Relaxed surfaces of HfSc2N3 (I4/mmm)

Miller indices refer to the conventional cell with roughly a = 3.2 Å, c = 13.5 Å. A slab's termination, or an adsorbate's site, needn't be the most stable one. Unless it was free, the lattice is the bulk crystal's, which may come from another functional.

A (001) slab (2 Hf, 6 N and 4 Sc atoms), relaxed in r2SCAN:
12
Lattice="3.1846 0 0 0 3.1846 0 0 0 26.309" pbc="T T F"
Sc 0 0 7.571
N 1.592 1.592 7.572
N 0 0 9.758
Hf 1.592 1.592 9.8
N 1.592 1.592 12.007
Sc 0 0 12.07
Sc 1.592 1.592 14.239
N 0 0 14.302
Hf 0 0 16.509
N 1.592 1.592 16.551
N 0 0 18.737
Sc 1.592 1.592 18.738

A (110) slab (5 Hf, 15 N and 10 Sc atoms), relaxed in r2SCAN:
30
Lattice="4.5037 0 0 -2.2518 6.7436 0 0 0 24.0073" pbc="T T F"
N 2.252 0 7.539
N 0 2.205 7.501
N 2.252 4.539 7.501
Hf 0 0 7.619
Sc 2.252 2.271 7.569
Sc 0 4.472 7.569
N 0 0 9.715
N 2.252 2.228 9.723
N 0 4.516 9.723
Hf 2.252 0 9.8
Sc 0 2.292 9.781
Sc 2.252 4.451 9.781
Hf 0 0 12.004
N 2.252 0 12.004
N 0 2.228 12.004
Sc 2.252 2.286 12.004
Sc 0 4.458 12.004
N 2.252 4.515 12.004
Hf 2.252 0 14.207
Sc 0 2.292 14.226
Sc 2.252 4.451 14.226
N 0 0 14.292
N 2.252 2.228 14.284
N 0 4.516 14.284
Hf 0 0 16.388
Sc 2.252 2.271 16.438
Sc 0 4.472 16.438
N 2.252 0 16.469
N 0 2.205 16.507
N 2.252 4.539 16.507
